Relaxed structures: amorphous Ge36As19S45

A learned potential made each cell by melting and quenching, and set its density. DFT then relaxed only the atoms.

A cell of the glass (As16Ge30S37), relaxed in r2SCAN-D3:
83
Lattice="12.8435 0 0 0 12.8435 0 0 0 12.8435" pbc="T T T"
S 12.132 3.783 0.269
As 8.293 4.672 0.645
S 8.026 11.166 0.806
Ge 5.769 1.38 0.919
S 10.065 8.066 0.937
Ge 4.38 4.43 1.037
As 5.061 8.998 1.341
S 1.189 6.309 1.541
S 6.434 5.514 1.714
S 3.91 0.558 1.815
Ge 9.062 2.437 1.781
Ge 9.926 6.067 1.965
Ge 10.653 12.543 2.034
Ge 12.26 4.896 2.196
As 2.773 9.33 2.211
Ge 6.615 10.605 2.49
S 12.276 10.76 2.533
S 6.928 2.057 2.654
S 12.784 1.196 2.755
S 3.53 3.586 2.914
Ge 2.459 7.212 3.445
Ge 4.864 12.137 3.362
Ge 0.615 12.041 3.837
Ge 12 3.007 3.908
S 9.769 3.293 3.886
S 7.104 7.684 4.033
Ge 9.296 7.122 4.102
As 2.882 10.858 4.138
S 9.433 12.674 4.067
Ge 3.953 5.399 4.213
Ge 6.418 5.53 4.203
Ge 8.357 10.759 4.353
S 0.718 7.336 4.787
As 10.251 9.237 4.841
S 2.766 1.265 5.609
Ge 5.739 12.793 5.551
S 6.66 1.941 5.9
S 12.624 12.186 5.928
S 4.13 7.99 5.96
S 12.575 3.145 6.058
As 9.942 5.808 6.08
S 3.263 4.532 6.168
S 7.052 11.097 6.193
Ge 1.826 8.773 6.332
Ge 0.769 1.225 6.629
Ge 7.557 5.612 6.576
As 3.746 12.608 7.007
As 9.734 8.134 7.057
As 7.306 7.988 7.332
Ge 3.647 6.335 7.385
Ge 6.324 1.91 8.095
Ge 6.583 4.338 8.421
S 1.897 7.267 8.412
S 10.038 12.508 8.381
As 9.633 3.241 8.62
S 4.339 1.135 8.721
Ge 3.236 9.43 8.958
As 1.122 1.125 9.075
Ge 8.48 1.109 9.129
S 4.945 5.721 9.139
S 1.296 10.768 9.112
Ge 11.659 0.511 9.734
Ge 11.883 8.332 9.719
As 0.5 3.485 9.842
As 7.341 8.746 9.798
S 8.237 4.523 9.906
As 11.054 2.752 10.528
S 9.46 9.507 10.456
S 10.925 6.329 10.578
S 5.633 11.513 10.933
S 3.641 8.552 11.083
Ge 0.771 10.746 11.252
S 8.444 1.067 11.401
S 7.329 7.168 11.433
S 11.927 12.192 11.638
Ge 9.514 7.599 11.677
S 0.034 8.742 11.773
Ge 4.209 10.328 12.249
S 5.042 2.966 12.348
As 1.319 3.208 12.316
Ge 6.92 12.603 12.355
As 2.449 5.558 12.636
S 2.366 11.613 12.558

A cell of the glass (As16Ge29S37), relaxed in r2SCAN-D3:
82
Lattice="12.7935 0 0 0 12.7935 0 0 0 12.7935" pbc="T T T"
S 5.132 4.316 0.305
S 2.434 6.665 0.526
As 12.702 1.006 0.566
As 11.12 11.789 0.671
Ge 7.02 5.401 0.751
S 7.259 12.155 1.024
As 2.288 0.368 1.082
Ge 9.135 0.479 1.122
Ge 1.577 8.55 1.324
Ge 0.815 5.043 1.456
S 6.413 7.353 1.699
Ge 8.527 8.178 1.822
As 10.676 4.54 1.887
S 3.315 9.666 2.139
S 2.197 3.512 2.389
As 8.254 4.357 2.59
Ge 4.122 4.682 2.687
S 0.137 7.806 2.874
Ge 2.326 11.556 2.913
As 9.624 6.344 3.176
Ge 6.987 11.262 3.152
S 8.866 9.768 3.304
Ge 9.054 1.6 3.382
S 0.238 11.204 3.631
S 5.145 2.867 3.804
Ge 10.955 3.137 3.998
S 12.525 1.567 4.18
S 7.884 0.222 4.543
Ge 0.592 9.212 4.57
S 3.67 12.061 4.64
S 3.103 6.853 4.825
As 4.58 9.98 4.876
S 10.838 4.674 5.641
S 11.435 8.984 5.766
As 5.101 3.496 5.919
S 6.612 7.249 5.873
As 2.579 8.724 5.996
Ge 4.737 6.009 6.131
S 7.31 3.596 6.269
Ge 12.414 1.337 6.434
S 5.939 10.691 6.623
Ge 10.76 11.466 6.6
S 10.193 1.489 6.898
S 1.053 2.892 7.124
S 0.173 12.158 7.185
Ge 12.293 4.455 7.314
S 0.619 6.371 7.517
Ge 6.542 8.737 7.544
Ge 11.759 7.838 7.72
S 9.752 6.955 8.073
S 4.154 5.984 8.335
As 6.588 0.655 8.432
Ge 7.474 4.469 8.413
As 4.194 12.755 8.479
Ge 9.526 2.825 8.687
Ge 8.642 8.718 8.988
Ge 10.467 10.511 9.023
Ge 4.766 8.011 9.092
S 2.948 9.357 9.125
As 3.708 2.304 9.295
S 11.339 4.024 9.316
S 12.333 9.242 9.299
As 6.123 2.677 9.745
S 7.794 12.312 10.007
Ge 3.76 11.093 10.308
Ge 9.379 1.054 10.459
As 0.413 0.467 10.939
As 11.03 12.082 10.987
Ge 1.044 6.334 11.173
Ge 7.746 7.855 11.17
S 5.633 10.342 11.323
S 3.289 2.003 11.478
As 5.299 8.114 11.495
S 8.14 5.659 11.609
Ge 11.164 4.73 11.891
S 11.731 6.916 11.953
Ge 1.947 11.584 11.997
S 0.665 4.082 12.05
Ge 5.555 2.011 12.255
S 9.017 2.133 12.385
S 0.682 9.737 12.434
S 8.96 9.07 12.601

A cell of the glass (As14Ge28S35), relaxed in r2SCAN-D3:
77
Lattice="12.529 0 0 0 12.529 0 0 0 12.529" pbc="T T T"
As 0.374 3.92 0.092
S 4.797 7.551 0.063
S 5.302 11.109 0.431
S 5.96 2.025 0.467
Ge 0.797 7.819 0.542
Ge 10.862 8.606 0.842
Ge 3.535 1.676 0.926
S 3.558 4.248 0.938
Ge 5.877 4.221 0.945
Ge 7.365 12.419 1.044
S 0.303 0.74 1.214
Ge 0.195 4.539 2.536
Ge 5.475 10.305 2.678
As 2.036 7.529 2.796
Ge 7.225 8.238 2.836
Ge 9.837 2.445 2.901
S 11.009 5.983 2.989
S 11.329 9.551 2.991
Ge 3.702 3.957 3.216
S 3.22 10.838 3.171
S 6.672 12.151 3.203
S 3.287 1.814 3.334
S 10.105 0.086 3.435
Ge 0.121 0.323 3.469
As 6.112 4.555 3.463
S 5.523 6.709 3.714
Ge 12.297 7.732 3.726
S 12.039 2.74 3.772
As 1.919 5.376 4.042
S 8.16 8.662 4.873
S 8.805 2.754 5.083
Ge 3.02 10.49 5.335
Ge 9.46 0.666 5.516
Ge 10.422 4.659 6.019
Ge 6.782 7.318 6.026
S 12.131 7.311 5.964
S 3.329 8.344 6.025
S 0.876 10.591 5.953
S 7.902 11.945 6.437
S 4.269 11.905 6.488
S 1.862 2.116 6.677
Ge 1.243 8.544 6.8
S 8.446 5.631 6.854
S 11.025 0.513 7.1
Ge 2.83 0.446 7.847
S 2.753 5.34 7.763
Ge 9.428 11.741 8.079
S 10.173 9.701 8.4
Ge 1.655 3.516 8.462
As 11.76 4.294 8.467
As 8.087 8.865 8.74
Ge 5.825 3.958 8.763
As 0.999 11.643 8.879
As 8.793 2.247 8.972
S 1.056 8.238 8.992
Ge 8.651 6.412 9.11
S 4.193 1.179 9.423
S 6.226 6.387 9.377
S 4.558 9.779 9.55
Ge 3.312 6.331 9.8
S 8.618 0.132 9.925
Ge 2.336 9.892 9.988
As 10.989 2.581 10.055
As 11.399 6.088 10.199
S 7.537 3.434 10.324
S 4.325 4.289 10.577
S 0.903 0.362 10.733
Ge 2.7 2.481 10.656
As 8.034 9.165 11.218
As 1.095 5.974 11.42
Ge 5.583 9.342 11.493
Ge 6.303 6.079 11.701
As 10.549 4.331 11.78
S 8.303 7.103 12.117
S 10.952 10.56 12.137
As 2.212 9.779 12.445
Ge 0.408 11.455 12.43

A cell of the glass (As16Ge30S37), relaxed in r2SCAN-D3:
83
Lattice="12.8435 0 0 0 12.8435 0 0 0 12.8435" pbc="T T T"
Ge 6.467 2.623 0.145
S 4.467 7.731 0.285
Ge 0.347 4.623 0.453
Ge 3.167 1.682 0.808
As 6.628 7.738 0.781
S 4.621 3.321 1.164
S 6.565 11.796 1.286
Ge 9.673 4.08 1.585
Ge 11.389 10.652 1.726
S 11.839 5.852 1.76
S 7.792 2.037 1.892
As 1.177 2.869 1.899
S 10.648 12.735 1.972
Ge 3.276 7.375 2.246
Ge 6.256 9.78 2.191
S 3.156 0.009 2.624
S 9.892 9.253 2.606
S 8.65 5.754 2.662
S 0.451 10.215 2.83
S 4.051 9.57 2.964
Ge 7.03 0.207 3.111
Ge 0.895 0.579 3.325
S 4.875 6.069 3.519
S 11.026 3.077 3.671
As 1.842 4.481 3.66
Ge 12.306 5.029 3.868
Ge 9.409 12.523 3.872
Ge 7.105 4.774 4.041
Ge 4.707 0.329 4.346
S 6.974 10.083 4.321
As 9.862 10.186 4.67
Ge 1.922 2.328 4.915
Ge 12.309 10.271 4.853
Ge 4.949 9.492 5.071
S 11.236 6.477 5.199
Ge 10.118 1.645 5.267
S 4.158 2.269 5.327
Ge 5.336 7.049 5.477
S 7.442 6.515 5.683
S 1.906 7.37 5.781
Ge 12.628 8.084 6.018
S 0.407 12.014 5.996
S 8.219 2.509 6.12
As 3.954 11.468 6.097
Ge 12.065 1.027 6.781
S 0.82 2.591 6.87
S 4.595 6.095 7.349
As 7.931 11.962 7.264
As 9.593 8.188 7.471
As 5.546 12.341 7.766
Ge 2.72 7.157 7.854
S 11.784 8.461 8.055
Ge 8.054 1.568 8.217
S 9.985 4.724 8.479
S 3.263 9.214 8.629
As 8.791 10.088 8.842
As 5.808 2.488 9.022
S 1.267 6.094 9.119
Ge 11.473 1.438 9.181
Ge 8.511 6.383 9.194
As 6.754 8.818 9.486
As 9.576 2.926 9.712
S 0.916 11.259 9.674
Ge 5.677 10.978 9.874
Ge 6.605 4.635 10.065
S 10.566 12.552 10.264
S 2.462 2.917 10.498
S 4.677 5.872 10.479
As 2.194 9.608 10.588
Ge 2.607 5.147 10.67
S 7.24 12.315 10.843
Ge 0.302 2.245 10.863
Ge 5.808 1.161 11.091
S 9.308 7.099 11.264
Ge 12.368 11.826 11.305
As 3.516 0.344 11.383
S 11.958 4.007 11.574
As 7.976 8.873 11.698
As 4.093 10.847 11.745
S 7.416 4.468 12.218
S 11.857 10.007 12.474
S 0.299 0.676 12.554
S 1.881 6.045 12.611

A cell of the glass (As16Ge29S37), relaxed in r2SCAN-D3:
82
Lattice="12.7935 0 0 0 12.7935 0 0 0 12.7935" pbc="T T T"
S 4.142 10.334 0.361
S 1.973 7.137 0.454
S 7.427 9.132 0.536
S 1.389 0.404 0.693
S 12.578 3.707 0.732
S 5.332 1.202 0.754
Ge 1.746 2.618 0.774
S 5.709 4.88 0.779
Ge 0.69 8.957 1.218
Ge 7.094 12.778 1.485
As 9.382 0.916 1.55
As 10.498 11.519 1.785
Ge 5.677 9.648 1.889
Ge 5.058 3.086 1.971
As 6.777 6.308 2.156
Ge 12.628 12.695 2.298
S 2.884 3.216 2.608
S 2.261 9.613 2.795
As 9.688 4.291 2.987
As 4.834 7.592 3.087
S 6.367 11.4 3.126
Ge 12.107 8.037 3.24
As 9.569 8.242 3.361
As 12.144 1.855 3.737
As 9.681 1.945 3.778
S 6.266 2.895 3.802
Ge 1.011 11.137 3.786
Ge 7.503 4.79 3.959
S 0.092 6.039 4.119
As 10.038 10.618 4.125
S 2.59 12.417 4.656
Ge 10.972 5.275 4.876
As 12.198 9.792 5.004
S 5.729 8.067 5.1
S 11.957 0.356 5.404
As 9.63 7.225 5.62
Ge 1.38 1.065 5.914
S 3.7 5.119 5.994
As 7.67 5.863 6.265
S 4.25 1.785 6.392
S 7.511 2.675 6.52
S 11.21 3.912 6.646
Ge 4.268 7.185 6.631
S 2.4 8.438 6.586
As 7.681 0.484 6.914
S 4.961 10.983 6.978
Ge 9.091 4.026 7.434
Ge 5.304 0.296 7.747
Ge 3.833 3.583 7.663
Ge 3.178 10.047 7.913
Ge 10.053 8.258 8.043
S 1.587 11.793 7.961
S 10.874 12.274 8.106
S 8.414 9.777 8.155
S 1.798 3.024 8.471
S 5.412 7.534 8.464
S 12.131 8.854 8.659
Ge 12.454 11.036 8.98
S 5.301 3.904 9.258
Ge 9.546 6.095 9.342
As 7.952 0.739 9.353
Ge 9.218 11.462 9.384
Ge 9.305 2.834 9.688
S 2.41 6.184 9.793
S 11.439 2.268 10.155
Ge 5.452 0.739 10.291
Ge 4.863 6.062 10.261
As 2.842 9.739 10.301
Ge 1.749 4.133 10.384
S 6.24 11.116 10.493
Ge 2.267 12.25 10.456
S 8.063 6.995 10.728
S 0.074 11.72 11.018
S 11.162 5.916 11.201
Ge 12.282 3.97 11.309
Ge 1.126 7.723 11.253
As 4.982 9.334 11.342
S 8.258 3.492 11.5
S 9.685 11.023 11.521
S 3.085 3.078 11.837
Ge 8.915 5.59 12.412
Ge 7.595 11.146 12.386

A cell of the glass (As14Ge28S35), relaxed in r2SCAN-D3:
77
Lattice="12.529 0 0 0 12.529 0 0 0 12.529" pbc="T T T"
S 8.945 0.028 0.012
Ge 1.379 5.764 0.205
Ge 8.775 10.463 0.706
S 3.308 6.786 0.845
S 8.454 3.232 0.97
S 6.744 6.982 1.069
As 10.581 7.483 1.175
S 0.419 1.166 1.264
Ge 2.179 2.671 1.374
Ge 10.064 4.736 1.38
S 10.737 9.765 1.452
As 1.323 11.656 1.52
S 0.663 4.491 1.887
S 7.208 10.447 2.337
As 3.372 12.154 2.905
S 6.232 1.642 2.981
S 9.54 0.59 3.432
S 9.392 4.981 3.501
S 4.892 4.861 3.577
S 2.706 1.673 3.733
Ge 4.715 2.717 4.123
Ge 8.4 11.302 4.05
S 6.992 7.376 4.344
Ge 10.982 6.487 4.36
Ge 7.868 1.601 4.576
S 0.875 9.766 4.924
S 12.108 4.346 4.976
S 9.689 9.736 4.966
Ge 2.696 11.027 5.05
Ge 6.227 5.489 5.33
S 4.598 9.785 5.252
S 7.234 12.273 5.711
Ge 1.844 4.057 5.811
Ge 8.307 8.244 5.897
Ge 8.19 3.724 5.959
S 2.432 6.375 6.032
S 4.839 2.842 6.345
S 9.841 6.793 6.546
Ge 10.637 3.848 6.591
As 2.117 0.212 6.687
S 10.931 1.609 6.707
Ge 4.572 6.399 7.002
Ge 12.513 9.726 7.065
Ge 4.448 0.742 7.261
Ge 4.969 8.839 7.262
Ge 0.745 7.239 7.583
S 7.198 8.978 7.683
S 7.747 2.798 8.063
S 1.212 3.743 8.162
Ge 9.504 1.457 8.382
Ge 11.86 5.199 8.36
As 1.867 11.009 8.38
S 9.073 11.857 8.827
As 4.995 4.968 9.016
Ge 4.123 10.294 9.078
As 5.833 12.14 9.179
S 4.393 1.344 9.546
Ge 2.591 5.045 9.458
S 1.991 7.2 9.483
Ge 0.996 0.079 10.128
S 5.328 6.899 10.175
S 10.572 1.973 10.288
As 8.724 5.677 10.401
Ge 10.197 12.315 10.728
As 11.127 5.088 10.861
S 11.947 11.034 10.904
S 1.869 4.081 11.315
As 7.703 3.516 11.418
S 8.236 9.318 11.387
As 4.015 9.716 11.439
As 12.098 7.261 11.726
As 5.78 11.474 11.762
Ge 2.564 11.722 11.889
S 5.482 3.952 12.035
As 4.367 0.821 12.124
Ge 5.176 6.121 12.287
Ge 8.53 7.278 12.257
